Relaxed structures from a DFT study of TaF5 adsorbed on β-Si3N4(0001) with 6.0 NH2 and 6.0 NH per nm²

They can include metastable forms and reference structures, such as a clean host or a free molecule. Learned potentials proposed many of the starting structures, and made any amorphous part.

A slab (F5H45N69Si45Ta), relaxed in r2SCAN+rVV10 with the first 60 atoms held:
165
Lattice="13.1581 0 0 -6.5791 11.3953 0 0 0 30" pbc="T T F"
H 10.907 0.976 5
H 6.859 1.361 5
H 1.971 1.461 5
H 4.328 4.775 5
H 0.28 5.159 5
H 8.55 5.26 5
H -2.251 8.573 5
H 6.859 8.957 5
H 1.971 9.058 5
H 4.546 1.866 5.36
H -0.657 2.727 5.36
H 9.268 3.005 5.359
H -2.033 5.664 5.36
H 5.922 6.525 5.36
H 2.689 6.803 5.359
H 4.546 9.463 5.36
H -0.657 10.323 5.36
H -3.89 10.602 5.359
N 8.772 0 6.197
Si 10.487 0.212 6.197
Si 7.731 1.379 6.197
Si 1.52 2.207 6.197
N -0.203 2.392 6.197
N 4.609 2.426 6.197
N 8.752 2.779 6.197
N 2.193 3.798 6.197
Si 3.908 4.011 6.197
Si 1.152 5.177 6.197
Si 8.099 6.006 6.197
N -1.97 6.225 6.197
N 6.376 6.191 6.197
N 2.173 6.577 6.197
N -4.386 7.597 6.197
Si -2.672 7.809 6.197
Si 7.731 8.975 6.197
Si 1.52 9.804 6.197
N -0.203 9.989 6.197
N 4.609 10.023 6.197
N -4.406 10.375 6.197
N 4.386 0 7.649
N 10.985 1.02 7.649
N 1.97 1.372 7.649
N 6.782 1.406 7.649
Si 5.059 1.591 7.649
Si -1.152 2.42 7.649
Si 9.251 3.586 7.649
N -2.193 3.799 7.649
N 4.406 4.818 7.649
N 0.203 5.205 7.649
N 8.549 5.171 7.649
Si -1.52 5.389 7.649
Si 5.427 6.218 7.649
Si 2.672 7.384 7.649
N 4.386 7.597 7.649
N -2.173 8.617 7.649
N 1.97 8.969 7.649
N 6.782 9.003 7.649
Si 5.059 9.188 7.649
Si -1.152 10.017 7.649
Si -3.908 11.183 7.649
Si 10.49 0.199 9.09
Si 7.734 1.384 9.102
Si 1.511 2.208 9.102
N -0.216 2.393 9.091
N 4.616 2.413 9.096
N 8.762 2.788 9.101
N 2.194 3.798 9.128
Si 3.915 3.999 9.103
Si 1.162 5.189 9.101
Si 8.085 6.009 9.104
N -1.962 6.214 9.093
N 6.359 6.19 9.097
N 2.184 6.592 9.097
N -4.388 7.598 9.126
Si -2.668 7.8 9.101
Si 7.736 8.988 9.104
Si 1.503 9.803 9.102
N -0.221 9.987 9.095
N 4.621 10.012 9.101
N -4.401 10.389 9.095
N 2.193 11.393 9.12
N 10.982 1.015 10.541
Si -1.161 2.419 10.543
N 1.949 1.373 10.556
N 6.789 1.397 10.551
Si 5.072 1.584 10.557
Si 9.245 3.608 10.555
N -2.191 3.806 10.646
N 4.406 4.804 10.557
N 0.218 5.215 10.553
N 8.539 5.185 10.562
Si -1.499 5.392 10.552
Si 5.411 6.209 10.559
Si 2.665 7.405 10.561
N -2.17 8.598 10.555
N 1.952 8.976 10.555
N 6.797 9.015 10.561
Si 5.081 9.19 10.569
Si -1.165 10.004 10.559
Si -3.915 11.194 10.558
N 4.386 7.605 10.66
N -2.198 11.393 10.65
N -0.161 2.432 11.938
N 4.568 2.455 11.939
N 8.731 2.734 11.932
N 6.415 6.206 11.943
N -2.008 6.257 11.935
N 2.163 6.532 11.941
N -0.165 10.001 11.942
N -4.414 10.322 11.94
Si 10.434 0.212 11.966
Si 7.703 1.368 12.027
Si 1.544 2.205 12.021
Si 3.896 4.026 12.023
Si 1.148 5.165 12.019
Si 8.107 6.018 12.022
Si -2.678 7.829 12.023
Si 7.721 8.957 12.032
Si 1.529 9.796 12.026
N 4.586 10.077 11.959
N 8.755 0.004 12.137
N 2.19 3.797 12.172
N -4.379 7.595 12.171
H 4.172 1.826 12.637
H -0.447 3.18 12.575
H 2.909 6.503 12.636
H 6.08 6.888 12.624
H -3.667 10.298 12.633
H -0.511 10.658 12.64
H -2.326 5.614 12.654
H 4.183 9.449 12.657
H 8.932 3.247 12.783
H 11.981 1.348 13.205
H 10.551 2.078 13.245
N 10.982 1.16 13.387
N 2.08 1.374 13.433
N 4.315 4.93 13.431
N 0.139 5.07 13.42
N -2.249 8.717 13.435
N 6.737 8.845 13.436
N 2.119 9.006 13.43
N 6.756 1.302 13.453
N 8.596 5.173 13.463
H 1.755 0.425 13.556
H 6.072 2.018 13.638
H 5.283 5.167 13.586
H -0.472 5.849 13.618
H 1.817 8.065 13.627
H -1.277 8.918 13.615
H 6.083 9.571 13.683
H 7.948 4.506 13.862
H 8.935 5.769 14.206
H 7.248 1.004 14.285
H 1.951 1.899 14.288
H 3.861 4.636 14.284
H 0.601 4.749 14.259
H -2.748 8.482 14.28
H 7.21 8.504 14.262
H 2.163 9.581 14.261
F 4.986 10.576 15.214
F 9.054 0.028 15.272
F 9.868 2.518 15.461
Ta 10.746 0.844 15.585
F -0.728 1.7 15.658
F 10.643 0.649 17.436

A slab (F5H45N69Si45Ta), relaxed in r2SCAN+rVV10 with the first 60 atoms held:
165
Lattice="13.1581 0 0 -6.5791 11.3953 0 0 0 30" pbc="T T F"
H 10.907 0.976 5
H 6.859 1.361 5
H 1.971 1.461 5
H 4.328 4.775 5
H 0.28 5.159 5
H 8.55 5.26 5
H -2.251 8.573 5
H 6.859 8.957 5
H 1.971 9.058 5
H 4.546 1.866 5.36
H -0.657 2.727 5.36
H 9.268 3.005 5.359
H -2.033 5.664 5.36
H 5.922 6.525 5.36
H 2.689 6.803 5.359
H 4.546 9.463 5.36
H -0.657 10.323 5.36
H -3.89 10.602 5.359
N 8.772 0 6.197
Si 10.487 0.212 6.197
Si 7.731 1.379 6.197
Si 1.52 2.207 6.197
N -0.203 2.392 6.197
N 4.609 2.426 6.197
N 8.752 2.779 6.197
N 2.193 3.798 6.197
Si 3.908 4.011 6.197
Si 1.152 5.177 6.197
Si 8.099 6.006 6.197
N -1.97 6.225 6.197
N 6.376 6.191 6.197
N 2.173 6.577 6.197
N -4.386 7.597 6.197
Si -2.672 7.809 6.197
Si 7.731 8.975 6.197
Si 1.52 9.804 6.197
N -0.203 9.989 6.197
N 4.609 10.023 6.197
N -4.406 10.375 6.197
N 4.386 0 7.649
N 10.985 1.02 7.649
N 1.97 1.372 7.649
N 6.782 1.406 7.649
Si 5.059 1.591 7.649
Si -1.152 2.42 7.649
Si 9.251 3.586 7.649
N -2.193 3.799 7.649
N 4.406 4.818 7.649
N 0.203 5.205 7.649
N 8.549 5.171 7.649
Si -1.52 5.389 7.649
Si 5.427 6.218 7.649
Si 2.672 7.384 7.649
N 4.386 7.597 7.649
N -2.173 8.617 7.649
N 1.97 8.969 7.649
N 6.782 9.003 7.649
Si 5.059 9.188 7.649
Si -1.152 10.017 7.649
Si -3.908 11.183 7.649
Si 10.491 0.199 9.104
Si 7.737 1.387 9.101
Si 1.513 2.207 9.102
N -0.216 2.396 9.101
N 4.619 2.412 9.095
N 8.758 2.791 9.093
N 2.194 3.8 9.12
Si 3.916 3.997 9.102
Si 1.162 5.187 9.09
Si 8.082 6.009 9.101
N -1.964 6.213 9.091
N 6.357 6.192 9.097
N 2.177 6.593 9.101
N -4.387 7.598 9.128
Si -2.667 7.801 9.102
Si 7.737 8.988 9.103
Si 1.506 9.803 9.104
N -0.218 9.987 9.095
N 4.618 10.009 9.097
N -4.398 10.389 9.095
N 2.193 11.393 9.126
N 0.209 5.205 10.542
Si -1.515 5.382 10.543
N 10.978 1.005 10.562
N 1.975 1.383 10.55
N 6.797 1.419 10.555
Si 5.077 1.586 10.559
Si -1.168 2.405 10.555
Si 9.238 3.603 10.551
N 10.957 3.797 10.645
N 4.408 4.799 10.555
N 8.533 5.179 10.553
Si 5.412 6.202 10.561
Si 2.659 7.402 10.568
N -2.163 8.598 10.556
N 1.953 8.976 10.561
N 6.794 9.011 10.557
Si 5.076 9.179 10.559
Si -1.158 10.004 10.558
Si -3.908 11.198 10.557
N 4.379 7.593 10.66
N -2.189 11.392 10.65
N -0.155 2.398 11.932
N 4.579 2.454 11.942
N 8.743 2.73 11.935
N -2.026 6.241 11.939
N 6.418 6.204 11.942
N -0.153 10.009 11.94
N 4.576 10.05 11.943
N -4.41 10.325 11.938
Si 10.472 0.214 12.021
Si 7.717 1.363 12.023
Si 1.542 2.189 12.026
Si 3.909 4.022 12.026
Si 1.178 5.133 11.967
Si 8.111 6.008 12.019
N 2.139 6.531 11.958
Si -2.682 7.832 12.022
Si 7.723 8.958 12.023
Si 1.541 9.805 12.031
N 2.198 3.782 12.137
N 8.77 0.008 12.171
N -4.383 7.595 12.172
H 4.183 1.826 12.64
H -2.532 5.619 12.574
H 6.072 6.864 12.637
H 4.151 9.418 12.623
H -3.667 10.295 12.636
H -0.507 10.667 12.634
H 9.458 2.778 12.655
H 2.882 6.497 12.658
H -0.702 2.305 12.781
H -0.583 5.898 13.205
H -0.481 4.295 13.264
N 6.734 1.292 13.435
N 4.298 4.927 13.431
N 0.088 5.136 13.392
N 8.696 5.182 13.421
N -2.231 8.713 13.432
N 6.731 8.869 13.431
N 2.132 9.012 13.435
N 10.964 1.058 13.463
N 2.071 1.4 13.452
H 1.797 0.447 13.633
H 6.073 2.032 13.615
H 8.325 4.264 13.618
H 5.263 5.136 13.632
H -1.246 8.903 13.555
H 6.04 9.587 13.584
H 1.838 8.079 13.682
H 11.862 0.817 13.863
H 10.277 1.06 14.205
H 7.186 0.976 14.28
H 2.086 1.973 14.285
H 3.775 4.68 14.262
H 8.736 5.744 14.26
H -2.618 8.336 14.288
H 7.213 8.624 14.284
H 2.193 9.59 14.261
F 1.616 6.601 15.176
F 1.994 3.986 15.271
F -0.597 3.589 15.521
Ta 0.503 5.128 15.588
F -1.015 6.252 15.653
F 0.751 5.161 17.436

A slab (F5H45N69Si45Ta), relaxed in r2SCAN+rVV10 with the first 60 atoms held:
165
Lattice="13.1581 0 0 -6.5791 11.3953 0 0 0 30" pbc="T T F"
H 10.907 0.976 5
H 6.859 1.361 5
H 1.971 1.461 5
H 4.328 4.775 5
H 0.28 5.159 5
H 8.55 5.26 5
H -2.251 8.573 5
H 6.859 8.957 5
H 1.971 9.058 5
H 4.546 1.866 5.36
H -0.657 2.727 5.36
H 9.268 3.005 5.359
H -2.033 5.664 5.36
H 5.922 6.525 5.36
H 2.689 6.803 5.359
H 4.546 9.463 5.36
H -0.657 10.323 5.36
H -3.89 10.602 5.359
N 8.772 0 6.197
Si 10.487 0.212 6.197
Si 7.731 1.379 6.197
Si 1.52 2.207 6.197
N -0.203 2.392 6.197
N 4.609 2.426 6.197
N 8.752 2.779 6.197
N 2.193 3.798 6.197
Si 3.908 4.011 6.197
Si 1.152 5.177 6.197
Si 8.099 6.006 6.197
N -1.97 6.225 6.197
N 6.376 6.191 6.197
N 2.173 6.577 6.197
N -4.386 7.597 6.197
Si -2.672 7.809 6.197
Si 7.731 8.975 6.197
Si 1.52 9.804 6.197
N -0.203 9.989 6.197
N 4.609 10.023 6.197
N -4.406 10.375 6.197
N 4.386 0 7.649
N 10.985 1.02 7.649
N 1.97 1.372 7.649
N 6.782 1.406 7.649
Si 5.059 1.591 7.649
Si -1.152 2.42 7.649
Si 9.251 3.586 7.649
N -2.193 3.799 7.649
N 4.406 4.818 7.649
N 0.203 5.205 7.649
N 8.549 5.171 7.649
Si -1.52 5.389 7.649
Si 5.427 6.218 7.649
Si 2.672 7.384 7.649
N 4.386 7.597 7.649
N -2.173 8.617 7.649
N 1.97 8.969 7.649
N 6.782 9.003 7.649
Si 5.059 9.188 7.649
Si -1.152 10.017 7.649
Si -3.908 11.183 7.649
N 8.773 0.001 9.127
Si 10.493 0.202 9.104
Si 7.739 1.389 9.104
Si 1.506 2.211 9.093
N -0.219 2.387 9.1
N 4.611 2.413 9.101
N 8.76 2.793 9.097
N 2.191 3.798 9.124
Si 3.911 4.005 9.103
Si 1.159 5.192 9.103
Si 8.084 6.005 9.103
N -1.961 6.209 9.097
N 6.359 6.189 9.096
N 2.182 6.592 9.095
N 8.771 7.596 9.127
Si -2.666 7.793 9.1
Si 7.736 8.983 9.101
Si 1.509 9.805 9.102
N -0.216 9.987 9.093
N 4.618 10.012 9.095
N -4.399 10.387 9.092
N 1.963 1.376 10.547
Si -3.903 11.192 10.544
N 10.984 1.003 10.56
N 6.798 1.409 10.562
Si 5.077 1.583 10.555
Si -1.164 2.402 10.564
Si 9.25 3.606 10.557
N 4.392 4.816 10.554
N 0.222 5.217 10.556
N 8.534 5.177 10.556
Si -1.496 5.385 10.56
Si 5.413 6.209 10.558
Si 2.67 7.403 10.557
N 4.388 7.603 10.648
N -2.173 8.599 10.553
N 1.952 8.976 10.555
N 6.796 9.022 10.555
Si 5.075 9.189 10.558
Si -1.16 9.997 10.55
N -2.189 11.388 10.642
N -2.187 3.796 10.656
N 4.571 2.461 11.933
N 8.748 2.736 11.942
N 6.422 6.214 11.938
N -2.006 6.255 11.938
N 2.171 6.535 11.938
N -0.155 10.008 11.933
N 4.571 10.059 11.939
N -4.39 10.319 11.943
Si 10.478 0.23 12.033
Si 7.739 1.364 12.019
Si 1.536 2.249 11.975
N -0.154 2.391 11.954
Si 3.909 4.037 12.031
Si 1.142 5.176 12.031
Si 8.118 6.008 12.022
Si -2.681 7.817 12.016
Si 7.715 8.954 12.021
Si 1.542 9.799 12.024
N 2.199 3.807 12.158
N -4.386 7.6 12.171
N 2.189 11.39 12.174
H 9.509 2.681 12.621
H -2.396 5.625 12.636
H 2.907 6.513 12.642
H 6.077 6.879 12.63
H 4.202 9.425 12.645
H -3.589 10.178 12.566
H -0.503 3.042 12.657
H -0.558 10.595 12.657
H 4.946 2.038 12.775
H 1.819 0.313 13.152
N 10.872 1.141 13.437
N 2.043 1.294 13.406
H 3.065 1.314 13.38
N 0.162 5.098 13.427
N 8.691 5.194 13.43
N -2.255 8.737 13.418
N 6.726 8.893 13.43
N 2.089 8.981 13.436
N 6.76 1.384 13.465
N 4.341 4.889 13.453
H 8.423 4.234 13.582
H 5.304 5.141 13.61
H -0.503 5.825 13.633
H 1.777 8.039 13.617
H -1.275 8.877 13.614
H 6.114 9.681 13.594
H 11.828 1.361 13.666
H 6.561 2.297 13.855
H 7.111 0.793 14.206
H 10.361 0.883 14.27
H 3.872 4.582 14.295
H 0.535 4.656 14.253
H 8.665 5.731 14.284
H -2.76 8.494 14.259
H 7.247 8.698 14.275
H 2.145 9.53 14.281
F 0.048 2.548 15.016
F -6.047 11.378 15.338
F 2.606 3.13 15.412
Ta 1.564 1.55 15.571
F 3.129 0.514 15.776
F 1.243 1.736 17.399

A slab (F5H45N69Si45Ta), relaxed in r2SCAN+rVV10 with the first 60 atoms held:
165
Lattice="13.1581 0 0 -6.5791 11.3953 0 0 0 30" pbc="T T F"
H 10.907 0.976 5
H 6.859 1.361 5
H 1.971 1.461 5
H 4.328 4.775 5
H 0.28 5.159 5
H 8.55 5.26 5
H -2.251 8.573 5
H 6.859 8.957 5
H 1.971 9.058 5
H 4.546 1.866 5.36
H -0.657 2.727 5.36
H 9.268 3.005 5.359
H -2.033 5.664 5.36
H 5.922 6.525 5.36
H 2.689 6.803 5.359
H 4.546 9.463 5.36
H -0.657 10.323 5.36
H -3.89 10.602 5.359
N 8.772 0 6.197
Si 10.487 0.212 6.197
Si 7.731 1.379 6.197
Si 1.52 2.207 6.197
N -0.203 2.392 6.197
N 4.609 2.426 6.197
N 8.752 2.779 6.197
N 2.193 3.798 6.197
Si 3.908 4.011 6.197
Si 1.152 5.177 6.197
Si 8.099 6.006 6.197
N -1.97 6.225 6.197
N 6.376 6.191 6.197
N 2.173 6.577 6.197
N -4.386 7.597 6.197
Si -2.672 7.809 6.197
Si 7.731 8.975 6.197
Si 1.52 9.804 6.197
N -0.203 9.989 6.197
N 4.609 10.023 6.197
N -4.406 10.375 6.197
N 4.386 0 7.649
N 10.985 1.02 7.649
N 1.97 1.372 7.649
N 6.782 1.406 7.649
Si 5.059 1.591 7.649
Si -1.152 2.42 7.649
Si 9.251 3.586 7.649
N -2.193 3.799 7.649
N 4.406 4.818 7.649
N 0.203 5.205 7.649
N 8.549 5.171 7.649
Si -1.52 5.389 7.649
Si 5.427 6.218 7.649
Si 2.672 7.384 7.649
N 4.386 7.597 7.649
N -2.173 8.617 7.649
N 1.97 8.969 7.649
N 6.782 9.003 7.649
Si 5.059 9.188 7.649
Si -1.152 10.017 7.649
Si -3.908 11.183 7.649
N 8.773 0 9.126
Si 10.493 0.2 9.103
Si 7.739 1.39 9.103
Si 1.504 2.208 9.103
N -0.222 2.392 9.097
N 4.617 2.413 9.095
N 8.759 2.794 9.096
N 2.192 3.798 9.127
Si 3.913 3.998 9.102
Si 1.161 5.188 9.102
Si 8.08 6.001 9.104
N -1.962 6.212 9.099
N 6.358 6.188 9.097
N 2.18 6.591 9.095
N 8.768 7.593 9.126
Si -2.674 7.793 9.078
Si 7.734 8.987 9.103
Si 1.51 9.805 9.104
N -0.218 9.986 9.095
N 4.62 10.01 9.097
N -4.399 10.387 9.098
N -2.186 8.614 10.527
N 4.386 0.003 10.65
N 10.982 1.003 10.558
N 1.953 1.379 10.557
N 6.795 1.413 10.554
Si 5.079 1.59 10.558
Si -1.167 2.405 10.561
Si 9.241 3.599 10.564
N 4.407 4.801 10.555
N 0.218 5.215 10.557
N 8.533 5.177 10.561
Si -1.495 5.381 10.559
Si 5.411 6.205 10.559
Si 2.664 7.4 10.558
N 1.954 8.975 10.556
N 6.795 9.009 10.559
Si 5.073 9.184 10.561
Si -1.158 10.015 10.555
Si -3.911 11.203 10.556
N -2.196 3.802 10.66
N 4.384 7.596 10.65
N -0.161 2.41 11.94
N 4.569 2.459 11.936
N 8.736 2.724 11.942
N 6.417 6.209 11.942
N -1.996 6.272 11.947
N 2.165 6.525 11.937
Si -2.731 7.785 11.904
N -0.171 9.979 11.94
N 4.567 10.05 11.944
N -4.408 10.317 11.931
Si 10.466 0.224 12.023
Si 7.713 1.353 12.028
Si 1.534 2.208 12.023
Si 3.895 4.027 12.021
Si 1.142 5.16 12.028
Si 8.105 5.991 12.031
Si 7.712 8.966 12.029
Si 1.526 9.792 12.028
N 2.193 3.796 12.175
N 8.766 7.594 12.167
N 2.183 11.385 12.177
H 4.185 1.823 12.632
H 9.482 2.692 12.635
H -0.504 3.079 12.628
H -2.401 5.647 12.645
H 2.905 6.509 12.637
H 6.071 6.869 12.638
H 4.156 9.419 12.632
H -3.815 10.487 12.735
H -0.54 10.572 12.681
F -2.223 8.643 13.25
N 10.897 1.129 13.429
N 6.716 1.279 13.429
N 2.09 1.395 13.439
N 4.328 4.925 13.431
N 0.15 5.071 13.434
N 8.694 5.203 13.441
N 2.088 8.97 13.44
N 6.749 8.877 13.451
H 11.876 1.327 13.581
H 6.073 2.03 13.622
H 8.396 4.259 13.636
H 5.305 5.113 13.599
H 1.72 8.039 13.583
H 6.078 9.612 13.618
H 1.724 0.492 13.696
H -0.454 5.843 13.671
H 10.445 0.824 14.279
H 7.139 0.912 14.268
H 2.196 1.981 14.254
H 3.852 4.648 14.277
H 0.636 4.746 14.258
H 8.734 5.777 14.272
H 7.262 8.633 14.288
H 1.963 9.518 14.282
F -3.346 10.247 14.882
F -1.296 7.199 15.164
F -3.891 7.72 15.487
Ta -2.307 8.769 15.463
F -0.748 9.826 15.465
N -2.391 8.893 17.401
H -3.108 8.459 17.964
H -1.723 9.395 17.968
